Relaxed structures: P-3m1 La2O3(0001) on P-6m2 InSe(0001)

1 cell of La2O3(0001) on 1 of InSe(0001), with [2-1-10] along [11-20]; the film is strained by +2.6% and +2.6% in the plane and −3.4% along its normal. The learned potential PET-MAD placed the film on the substrate, for up to three pairs of terminations. DFT then relaxed up to 6 Å on each side of the interface, with the rest of the substrate held and the rest of the film rigid, and the same atoms of each slab alone.

The interface (8 In, 6 La, 9 O and 8 Se atoms), relaxed in r2SCAN+rVV10:
31
Lattice="4.026 0 0 -2.013 3.4866 0 0 0 64" pbc="T T F"
Se 0.005 0.007 7.376
In 0.005 2.331 8.647
In 0 2.324 11.437
Se 0 0 12.704
Se 2.013 1.162 15.826
In 0 0 17.094
In 0 0 19.882
Se 2.013 1.162 21.15
Se 0 0 24.272
In 0 2.324 25.539
In 0 2.324 28.327
Se 0 0 29.595
Se 2.013 1.162 32.717
In 0 0 33.981
In 2.013 3.484 36.769
Se 2.013 1.16 38.009
O 2.016 3.473 40.818
La 2.016 1.149 41.374
O 0.003 2.31 42.815
La 2.016 3.472 44.227
O 2.016 1.148 44.842
O 2.016 3.472 46.627
La 2.016 1.148 47.243
O 0.002 2.309 48.676
La 2.016 3.472 50.109
O 2.015 1.147 50.726
O 2.018 3.473 52.487
La 2.013 1.145 53.12
O 0.006 2.317 54.542
La 2.013 3.462 56.026
O 2.015 1.142 56.589

The strained slab of P-3m1 La2O3(0001) alone (6 La and 9 O atoms), relaxed in r2SCAN+rVV10:
15
Lattice="4.026 0 0 -2.013 3.4866 0 0 0 30.24" pbc="T T F"
O 2.015 3.467 7.267
La 2.015 1.144 7.811
O 0.002 2.303 9.256
La 2.014 3.466 10.673
O 2.015 1.141 11.288
O 2.014 3.465 13.074
La 2.015 1.141 13.69
O 0.001 2.302 15.123
La 2.014 3.465 16.556
O 2.014 1.141 17.173
O 2.017 3.466 18.934
La 2.012 1.138 19.566
O 0.004 2.31 20.989
La 2.012 3.455 22.473
O 2.013 1.135 23.036
